Relaxed structures from a DFT study of H at the Σ3 (112)[1-10] symmetric tilt grain boundary in fcc Ir

They can include metastable forms and reference structures, such as a clean host or a free molecule. Learned potentials proposed many of the starting structures, and made any amorphous part.

A periodic cell (1 H and 127 Ir atoms), relaxed in r2SCAN with the first 16 atoms held:
128
Lattice="5.4376 6.6597 0 -5.4376 6.6597 0 0 0 25.5687" pbc="T T T"
Ir -0.68 1.606 0.54
Ir -3.399 8.266 0.54
Ir -0.68 8.266 0.54
Ir 2.039 8.266 0.54
Ir -4.758 6.097 1.374
Ir -2.039 6.097 1.374
Ir 0.68 6.098 1.374
Ir 3.399 6.097 1.374
Ir -2.039 2.767 24.195
Ir 0.68 2.768 24.195
Ir -2.039 9.427 24.195
Ir 0.68 9.427 24.195
Ir -3.399 4.936 25.029
Ir -0.68 4.936 25.029
Ir 2.039 4.936 25.029
Ir -0.68 11.596 25.029
Ir -0.677 3.861 2.032
Ir 2.04 3.859 2.008
Ir -0.682 10.519 2.008
Ir 2.036 10.522 2.029
Ir 0.68 1.66 2.842
Ir -2.038 8.325 2.846
Ir 0.681 8.319 2.842
Ir 3.399 8.32 2.847
Ir -3.404 6.099 3.699
Ir -0.682 6.098 3.698
Ir 2.037 6.092 3.706
Ir 4.753 6.094 3.706
Ir -2.043 3.889 4.405
Ir 0.677 3.877 4.4
Ir -2.041 10.537 4.405
Ir 0.681 10.537 4.392
Ir -0.683 1.667 5.224
Ir -3.4 8.33 5.22
Ir -0.689 8.328 5.219
Ir 2.032 8.328 5.225
Ir -4.764 6.117 6.043
Ir -2.047 6.114 6.039
Ir 0.672 6.114 6.044
Ir 3.386 6.098 6.056
Ir -0.684 3.882 6.749
Ir 2.03 10.541 6.749
Ir 2.033 3.875 6.779
Ir -0.706 10.511 6.758
Ir 0.693 1.686 7.57
Ir -2.05 8.344 7.589
Ir 0.664 8.328 7.572
Ir 3.393 8.32 7.571
Ir -3.406 6.119 8.39
Ir -0.687 6.118 8.389
Ir 2.037 6.092 8.403
Ir 4.725 6.121 8.417
H -1.016 10.989 8.494
Ir -2.03 3.901 9.084
Ir 0.687 3.903 9.085
Ir 0.697 10.544 9.11
Ir -0.681 1.671 9.944
Ir -0.698 8.342 9.932
Ir 2.034 8.33 9.941
Ir -3.39 8.358 9.924
Ir -4.767 6.14 10.766
Ir -2.043 6.141 10.763
Ir 0.683 6.134 10.753
Ir 3.391 6.13 10.759
Ir 2.063 3.92 11.346
Ir -0.68 3.888 11.406
Ir 2.034 10.546 11.409
Ir -0.705 10.575 11.367
Ir 0.678 1.739 12.233
Ir -2.044 8.411 12.22
Ir 0.676 8.391 12.233
Ir 3.394 8.384 12.233
Ir 0.685 5.042 13.299
Ir -2.043 5.054 13.311
Ir 3.393 5.056 13.298
Ir 0.669 11.703 13.304
Ir -3.405 7.214 14.133
Ir -0.68 7.215 14.134
Ir 2.036 7.221 14.145
Ir 4.756 7.221 14.144
Ir -2.042 2.796 14.78
Ir 0.679 2.796 14.788
Ir -2.042 9.452 14.781
Ir 0.676 9.455 14.789
Ir -3.403 4.993 15.611
Ir -0.682 4.993 15.61
Ir 2.036 4.992 15.61
Ir -0.684 11.651 15.611
Ir -4.758 7.223 16.467
Ir -2.041 7.221 16.466
Ir 0.676 7.222 16.467
Ir 3.397 7.222 16.467
Ir -0.682 2.78 17.171
Ir 2.038 2.779 17.17
Ir -0.683 9.438 17.17
Ir 2.037 9.44 17.171
Ir -2.04 4.992 17.991
Ir 0.679 4.992 17.989
Ir 3.397 4.992 17.99
Ir 0.678 11.651 17.989
Ir -3.4 7.204 18.81
Ir -0.682 7.204 18.809
Ir 2.037 7.205 18.808
Ir 4.756 7.205 18.809
Ir -2.041 2.781 19.526
Ir 0.678 2.781 19.526
Ir -2.04 9.44 19.526
Ir 0.678 9.44 19.526
Ir -3.4 4.994 20.343
Ir -0.681 4.993 20.344
Ir 2.038 4.993 20.346
Ir -0.682 11.653 20.346
Ir -4.759 7.206 21.165
Ir -2.041 7.205 21.166
Ir 0.678 7.206 21.165
Ir 3.397 7.206 21.165
Ir -0.681 2.762 21.866
Ir 2.038 2.762 21.867
Ir -0.681 9.422 21.867
Ir 2.038 9.422 21.867
Ir -2.039 4.991 22.724
Ir 0.681 4.992 22.723
Ir 3.4 4.991 22.723
Ir 0.681 11.652 22.723
Ir -3.4 7.19 23.554
Ir -0.68 7.19 23.553
Ir 2.039 7.19 23.554
Ir 4.757 7.191 23.554

A periodic cell (1 H and 128 Ir atoms), relaxed in r2SCAN with the first 16 atoms held:
129
Lattice="5.4376 6.6597 0 -5.4376 6.6597 0 0 0 25.5687" pbc="T T T"
Ir -0.68 1.606 0.54
Ir -3.399 8.266 0.54
Ir -0.68 8.266 0.54
Ir 2.039 8.266 0.54
Ir -4.758 6.097 1.374
Ir -2.039 6.097 1.374
Ir 0.68 6.098 1.374
Ir 3.399 6.097 1.374
Ir -2.039 2.767 24.195
Ir 0.68 2.768 24.195
Ir -2.039 9.427 24.195
Ir 0.68 9.427 24.195
Ir -3.399 4.936 25.029
Ir -0.68 4.936 25.029
Ir 2.039 4.936 25.029
Ir -0.68 11.596 25.029
Ir -0.68 3.86 2.008
Ir 2.038 3.86 2.008
Ir -0.68 10.52 2.006
Ir 2.038 10.52 2.007
Ir 0.682 1.663 2.839
Ir -2.037 8.323 2.838
Ir 0.682 8.322 2.838
Ir 3.401 8.322 2.838
Ir -3.4 6.095 3.696
Ir -0.681 6.094 3.696
Ir 2.037 6.094 3.696
Ir 4.757 6.095 3.696
Ir -2.041 3.877 4.389
Ir 0.678 3.877 4.389
Ir -2.039 10.537 4.389
Ir 0.679 10.537 4.387
Ir -0.682 1.666 5.212
Ir -3.4 8.326 5.212
Ir -0.68 8.326 5.211
Ir 2.037 8.326 5.211
Ir -4.76 6.112 6.03
Ir -2.041 6.113 6.029
Ir 0.678 6.113 6.03
Ir 3.397 6.113 6.029
Ir -0.683 3.878 6.741
Ir 2.038 3.878 6.741
Ir -0.682 10.537 6.744
Ir 2.037 10.537 6.744
Ir 0.677 1.664 7.56
Ir -2.041 8.323 7.56
Ir 0.677 8.323 7.561
Ir 3.395 8.323 7.56
Ir -3.4 6.111 8.38
Ir -0.682 6.115 8.383
Ir 2.036 6.115 8.383
Ir 4.754 6.111 8.381
Ir -2.042 3.894 9.076
Ir 0.677 3.895 9.071
Ir -2.041 10.554 9.076
Ir 0.677 10.553 9.078
Ir -0.689 1.665 9.928
Ir -3.401 8.325 9.928
Ir -0.685 8.33 9.937
Ir 2.032 8.329 9.937
Ir -4.761 6.12 10.755
Ir -2.043 6.129 10.771
Ir 0.676 6.136 10.765
Ir 3.395 6.129 10.771
Ir -0.697 3.903 11.38
Ir 2.048 3.903 11.38
Ir -0.682 10.555 11.408
Ir 2.034 10.554 11.408
Ir 0.675 1.681 12.221
Ir -2.043 8.384 12.239
Ir 0.676 8.386 12.24
Ir 3.396 8.384 12.239
H 0.719 3.289 13.191
Ir -2.044 5.057 13.324
Ir 0.675 5.112 13.309
Ir 3.395 5.058 13.324
Ir 0.675 11.715 13.325
Ir -3.392 7.219 14.159
Ir -0.688 7.239 14.164
Ir 2.04 7.239 14.164
Ir 4.745 7.219 14.159
Ir -2.041 2.805 14.799
Ir -2.043 9.465 14.8
Ir 0.676 9.465 14.798
Ir 0.676 2.767 14.868
Ir -3.403 4.998 15.629
Ir -0.69 5.013 15.635
Ir 2.04 5.014 15.635
Ir -0.684 11.658 15.629
Ir -4.761 7.233 16.486
Ir -2.04 7.231 16.487
Ir 0.677 7.233 16.488
Ir 3.394 7.231 16.487
Ir -0.687 2.791 17.2
Ir 2.041 2.791 17.2
Ir -0.682 9.448 17.189
Ir 2.037 9.448 17.189
Ir -2.041 4.998 18.004
Ir 0.678 5.003 18.006
Ir 3.396 4.998 18.004
Ir 0.677 11.659 18.005
Ir -3.401 7.21 18.824
Ir -0.682 7.21 18.826
Ir 2.037 7.21 18.826
Ir 4.756 7.21 18.824
Ir -2.044 2.787 19.542
Ir 0.678 2.788 19.539
Ir -2.038 9.447 19.542
Ir 0.678 9.444 19.539
Ir -3.401 4.998 20.355
Ir -0.682 4.998 20.357
Ir 2.037 4.998 20.357
Ir -0.681 11.658 20.355
Ir -4.759 7.21 21.176
Ir -2.041 7.21 21.176
Ir 0.678 7.211 21.177
Ir 3.397 7.21 21.176
Ir -0.681 2.766 21.874
Ir 2.038 2.766 21.874
Ir -0.68 9.425 21.875
Ir 2.037 9.426 21.876
Ir -2.039 4.995 22.729
Ir 0.68 4.995 22.729
Ir 3.399 4.994 22.729
Ir 0.68 11.655 22.731
Ir -3.4 7.191 23.562
Ir -0.68 7.191 23.562
Ir 2.038 7.191 23.562
Ir 4.757 7.191 23.562

A slab (1 H and 128 Ir atoms), relaxed in r2SCAN with the first 16 atoms held:
129
Lattice="5.4376 6.6597 0 -5.4376 6.6597 0 0 0 37.24" pbc="T T F"
Ir -2.042 2.775 17.245
Ir 0.677 2.776 17.245
Ir -2.042 9.435 17.245
Ir 0.677 9.435 17.245
Ir -3.402 4.942 18.081
Ir -0.683 4.942 18.081
Ir 2.036 4.942 18.081
Ir -0.683 11.602 18.081
Ir -0.683 1.612 19.157
Ir -3.402 8.273 19.157
Ir -0.683 8.272 19.157
Ir 2.036 8.272 19.157
Ir -4.761 6.105 19.993
Ir -2.042 6.105 19.993
Ir 0.677 6.106 19.993
Ir 3.396 6.105 19.993
H 2.033 4.619 5.412
Ir -2.051 5.098 6.494
Ir 0.673 5.101 6.47
Ir 3.393 5.1 6.47
Ir 0.679 11.759 6.494
Ir -3.404 7.228 7.213
Ir -0.687 7.233 7.21
Ir 2.033 7.24 7.214
Ir 4.754 7.232 7.209
Ir -2.043 2.77 7.837
Ir 0.674 2.763 7.85
Ir 0.672 9.43 7.837
Ir -2.045 9.423 7.85
Ir -3.405 4.985 8.714
Ir -0.683 4.981 8.709
Ir 2.033 4.986 8.713
Ir -0.69 11.641 8.71
Ir -4.766 7.24 9.527
Ir -2.043 7.241 9.528
Ir 0.674 7.242 9.525
Ir 3.392 7.242 9.525
Ir -0.687 2.79 10.233
Ir 2.033 2.788 10.235
Ir -0.683 9.449 10.234
Ir 2.034 9.449 10.234
Ir 0.674 4.994 11.037
Ir 3.395 4.993 11.038
Ir -2.048 4.994 11.052
Ir 0.679 11.654 11.051
Ir -3.403 7.214 11.853
Ir -0.684 7.211 11.855
Ir 2.034 7.211 11.853
Ir 4.753 7.211 11.854
Ir -2.042 2.787 12.585
Ir 0.675 2.788 12.586
Ir -2.042 9.448 12.586
Ir 0.676 9.447 12.585
Ir -3.404 5.007 13.409
Ir -0.683 5.007 13.408
Ir 2.034 5.006 13.406
Ir -0.686 11.666 13.408
Ir -4.762 7.216 14.217
Ir -2.042 7.216 14.217
Ir 0.677 7.215 14.216
Ir 3.395 7.215 14.216
Ir -0.684 2.772 14.918
Ir 2.035 2.772 14.918
Ir -0.683 9.432 14.918
Ir 2.036 9.431 14.919
Ir -2.044 5.004 15.782
Ir 0.676 5.003 15.781
Ir 3.396 5.003 15.781
Ir 0.679 11.664 15.782
Ir -3.402 7.197 16.609
Ir -0.683 7.197 16.609
Ir 2.036 7.197 16.607
Ir 4.755 7.197 16.609
Ir -0.683 3.867 20.629
Ir 2.036 3.867 20.629
Ir -0.683 10.527 20.629
Ir 2.036 10.527 20.628
Ir 0.677 1.674 21.456
Ir -2.042 8.334 21.456
Ir 0.677 8.334 21.456
Ir 3.396 8.334 21.456
Ir -3.402 6.102 22.321
Ir -0.683 6.102 22.321
Ir 2.035 6.102 22.32
Ir 4.754 6.102 22.321
Ir -2.042 3.886 23.021
Ir 0.676 3.886 23.022
Ir -2.042 10.546 23.022
Ir 0.676 10.546 23.021
Ir -0.685 1.678 23.829
Ir -3.404 8.338 23.829
Ir -0.685 8.338 23.829
Ir 2.034 8.338 23.829
Ir -4.762 6.119 24.653
Ir -2.043 6.119 24.653
Ir 0.676 6.119 24.653
Ir 3.395 6.119 24.653
Ir -0.684 3.883 25.384
Ir 2.034 3.883 25.384
Ir -0.684 10.543 25.384
Ir 2.034 10.543 25.384
Ir 0.675 1.664 26.196
Ir -2.044 8.323 26.196
Ir 0.675 8.323 26.196
Ir 3.394 8.323 26.196
Ir -3.404 6.118 27.006
Ir -0.685 6.118 27.006
Ir 2.033 6.118 27.006
Ir 4.752 6.118 27.006
Ir -2.045 3.914 27.71
Ir 0.674 3.914 27.709
Ir -2.045 10.574 27.709
Ir 0.674 10.574 27.709
Ir -0.686 1.657 28.522
Ir -3.405 8.316 28.522
Ir -0.686 8.316 28.522
Ir 2.033 8.316 28.522
Ir -4.763 6.1 29.402
Ir -2.045 6.1 29.402
Ir 0.674 6.1 29.402
Ir 3.393 6.1 29.402
Ir -0.685 3.901 30.027
Ir 2.034 3.901 30.027
Ir -0.685 10.56 30.027
Ir 2.033 10.56 30.027
Ir 0.674 1.77 30.743
Ir -2.045 8.43 30.743
Ir 0.674 8.43 30.743
Ir 3.393 8.43 30.743

A slab (1 H and 128 Ir atoms), relaxed in r2SCAN with the first 16 atoms held:
129
Lattice="5.4376 6.6597 0 -5.4376 6.6597 0 0 0 37.24" pbc="T T F"
Ir -2.042 2.775 17.245
Ir 0.677 2.776 17.245
Ir -2.042 9.435 17.245
Ir 0.677 9.435 17.245
Ir -3.402 4.942 18.081
Ir -0.683 4.942 18.081
Ir 2.036 4.942 18.081
Ir -0.683 11.602 18.081
Ir -0.683 1.612 19.157
Ir -3.402 8.273 19.157
Ir -0.683 8.272 19.157
Ir 2.036 8.272 19.157
Ir -4.761 6.105 19.993
Ir -2.042 6.105 19.993
Ir 0.677 6.106 19.993
Ir 3.396 6.105 19.993
H 0.666 3.369 6.115
Ir -2.058 5.088 6.495
Ir 0.671 5.099 6.496
Ir 3.4 5.088 6.496
Ir 0.671 11.754 6.498
Ir -3.386 7.211 7.209
Ir -0.694 7.228 7.206
Ir 2.036 7.227 7.206
Ir 4.729 7.211 7.208
Ir 0.671 2.743 7.793
Ir -2.055 2.769 7.847
Ir -2.041 9.43 7.848
Ir 0.671 9.419 7.84
Ir -3.411 4.982 8.722
Ir -0.689 4.985 8.718
Ir 2.029 4.985 8.718
Ir -0.687 11.641 8.722
Ir -2.046 7.241 9.53
Ir 0.671 7.24 9.525
Ir 3.387 7.241 9.529
Ir -4.767 7.252 9.511
Ir -0.69 2.786 10.23
Ir 2.032 2.786 10.23
Ir -0.686 9.446 10.238
Ir 2.03 9.446 10.238
Ir -2.047 4.989 11.045
Ir 0.672 4.99 11.042
Ir 3.391 4.989 11.045
Ir 0.672 11.65 11.045
Ir -3.407 7.211 11.85
Ir 4.753 7.21 11.849
Ir -0.688 7.207 11.855
Ir 2.033 7.208 11.854
Ir -2.047 2.785 12.589
Ir 0.674 2.786 12.583
Ir -2.043 9.445 12.589
Ir 0.674 9.444 12.586
Ir -3.406 5.006 13.41
Ir -0.686 5.004 13.41
Ir 2.032 5.005 13.411
Ir -0.687 11.666 13.41
Ir -4.763 7.215 14.214
Ir -2.045 7.214 14.215
Ir 0.675 7.215 14.215
Ir 3.394 7.214 14.215
Ir -0.684 2.77 14.918
Ir 2.034 2.771 14.918
Ir -0.685 9.431 14.917
Ir 2.035 9.431 14.918
Ir -2.042 5.003 15.783
Ir 0.676 5.003 15.782
Ir 3.395 5.003 15.783
Ir 0.676 11.663 15.783
Ir -3.403 7.197 16.609
Ir -0.684 7.197 16.609
Ir 2.035 7.197 16.609
Ir 4.754 7.197 16.609
Ir -0.683 3.867 20.628
Ir 2.036 3.867 20.628
Ir -0.683 10.527 20.628
Ir 2.036 10.527 20.628
Ir 0.677 1.674 21.456
Ir -2.042 8.334 21.456
Ir 0.677 8.334 21.456
Ir 3.396 8.334 21.456
Ir -3.402 6.103 22.32
Ir -0.683 6.103 22.32
Ir 2.035 6.103 22.32
Ir 4.754 6.103 22.32
Ir -2.043 3.887 23.021
Ir 0.676 3.887 23.021
Ir -2.042 10.546 23.021
Ir 0.676 10.546 23.021
Ir -0.685 1.679 23.828
Ir -3.404 8.338 23.828
Ir -0.685 8.338 23.828
Ir 2.034 8.338 23.828
Ir -4.762 6.12 24.652
Ir -2.043 6.12 24.652
Ir 0.676 6.12 24.652
Ir 3.395 6.12 24.652
Ir -0.684 3.884 25.383
Ir 2.034 3.884 25.383
Ir -0.685 10.543 25.383
Ir 2.034 10.543 25.383
Ir 0.675 1.665 26.195
Ir -2.044 8.324 26.195
Ir 0.675 8.324 26.195
Ir 3.394 8.325 26.195
Ir -3.404 6.119 27.005
Ir -0.685 6.119 27.005
Ir 2.033 6.119 27.005
Ir 4.752 6.119 27.005
Ir -2.045 3.915 27.709
Ir 0.674 3.915 27.709
Ir -2.045 10.575 27.709
Ir 0.673 10.575 27.709
Ir -0.686 1.658 28.521
Ir -3.405 8.317 28.521
Ir -0.686 8.317 28.521
Ir 2.032 8.317 28.521
Ir -4.764 6.101 29.401
Ir -2.045 6.101 29.401
Ir 0.674 6.101 29.401
Ir 3.393 6.101 29.401
Ir -0.685 3.902 30.026
Ir 2.033 3.902 30.026
Ir -0.685 10.562 30.026
Ir 2.033 10.562 30.026
Ir 0.674 1.772 30.742
Ir -2.045 8.431 30.742
Ir 0.674 8.431 30.742
Ir 3.393 8.431 30.742

A slab (1 H and 128 Ir atoms), relaxed in r2SCAN with the first 16 atoms held:
129
Lattice="5.4376 6.6597 0 -5.4376 6.6597 0 0 0 37.24" pbc="T T F"
Ir -2.042 2.775 17.245
Ir 0.677 2.776 17.245
Ir -2.042 9.435 17.245
Ir 0.677 9.435 17.245
Ir -3.402 4.942 18.081
Ir -0.683 4.942 18.081
Ir 2.036 4.942 18.081
Ir -0.683 11.602 18.081
Ir -0.683 1.612 19.157
Ir -3.402 8.273 19.157
Ir -0.683 8.272 19.157
Ir 2.036 8.272 19.157
Ir -4.761 6.105 19.993
Ir -2.042 6.105 19.993
Ir 0.677 6.106 19.993
Ir 3.396 6.105 19.993
H -0.687 7.743 5.612
Ir -2.064 5.079 6.495
Ir 0.69 5.078 6.495
Ir 3.399 5.096 6.499
Ir 0.666 11.755 6.498
Ir -0.686 7.245 7.114
Ir -3.411 7.225 7.213
Ir 2.038 7.225 7.212
Ir 4.751 7.233 7.213
Ir -2.039 2.775 7.83
Ir 0.666 2.776 7.83
Ir -2.052 9.438 7.849
Ir 0.679 9.438 7.849
Ir -3.399 4.99 8.722
Ir -0.688 4.985 8.724
Ir 2.023 4.99 8.721
Ir -0.688 11.645 8.723
Ir -4.756 7.241 9.526
Ir -2.038 7.239 9.517
Ir 0.664 7.24 9.517
Ir 3.381 7.241 9.525
Ir -0.687 2.769 10.242
Ir 2.035 2.784 10.228
Ir -0.687 9.438 10.232
Ir 2.03 9.444 10.228
Ir -2.043 4.992 11.042
Ir 0.672 4.992 11.042
Ir 3.392 4.99 11.044
Ir 0.674 11.65 11.044
Ir -0.685 7.212 11.847
Ir 4.752 7.212 11.845
Ir -3.411 7.211 11.865
Ir 2.039 7.21 11.866
Ir -2.045 2.788 12.585
Ir 0.676 2.788 12.585
Ir -2.045 9.446 12.585
Ir 0.675 9.446 12.585
Ir -3.402 5.004 13.41
Ir -0.686 5.006 13.406
Ir 2.031 5.004 13.41
Ir -0.686 11.667 13.408
Ir -4.761 7.214 14.214
Ir -2.042 7.214 14.216
Ir 0.674 7.214 14.216
Ir 3.393 7.214 14.213
Ir -0.684 2.771 14.92
Ir 2.035 2.77 14.919
Ir -0.684 9.429 14.918
Ir 2.035 9.43 14.919
Ir -2.042 5.002 15.782
Ir 0.677 5.003 15.782
Ir 3.396 5.002 15.782
Ir 0.677 11.662 15.782
Ir -3.402 7.197 16.608
Ir -0.683 7.196 16.611
Ir 2.035 7.196 16.608
Ir 4.754 7.195 16.602
Ir -0.683 3.867 20.628
Ir 2.036 3.867 20.629
Ir -0.683 10.527 20.629
Ir 2.036 10.527 20.628
Ir 0.677 1.674 21.456
Ir -2.042 8.333 21.456
Ir 0.677 8.334 21.456
Ir 3.396 8.333 21.456
Ir -3.402 6.102 22.321
Ir -0.683 6.102 22.32
Ir 2.035 6.102 22.321
Ir 4.754 6.101 22.32
Ir -2.042 3.886 23.022
Ir 0.676 3.886 23.021
Ir -2.042 10.545 23.022
Ir 0.676 10.545 23.022
Ir -0.685 1.677 23.829
Ir -3.404 8.337 23.828
Ir -0.685 8.337 23.829
Ir 2.034 8.337 23.828
Ir -4.762 6.118 24.653
Ir -2.043 6.118 24.653
Ir 0.676 6.118 24.653
Ir 3.395 6.118 24.653
Ir -0.684 3.882 25.384
Ir 2.034 3.882 25.384
Ir -0.684 10.542 25.384
Ir 2.034 10.542 25.384
Ir 0.675 1.663 26.196
Ir -2.044 8.322 26.196
Ir 0.675 8.323 26.196
Ir 3.394 8.322 26.196
Ir -3.404 6.117 27.006
Ir -0.685 6.117 27.006
Ir 2.034 6.117 27.006
Ir 4.752 6.117 27.006
Ir -2.045 3.913 27.709
Ir 0.674 3.913 27.709
Ir -2.045 10.573 27.709
Ir 0.674 10.573 27.709
Ir -0.686 1.655 28.522
Ir -3.405 8.315 28.522
Ir -0.686 8.315 28.522
Ir 2.032 8.315 28.522
Ir -4.763 6.099 29.402
Ir -2.045 6.099 29.401
Ir 0.674 6.099 29.401
Ir 3.393 6.099 29.402
Ir -0.685 3.899 30.027
Ir 2.034 3.9 30.027
Ir -0.685 10.559 30.027
Ir 2.033 10.559 30.027
Ir 0.674 1.769 30.743
Ir -2.045 8.429 30.743
Ir 0.674 8.429 30.743
Ir 3.393 8.429 30.743
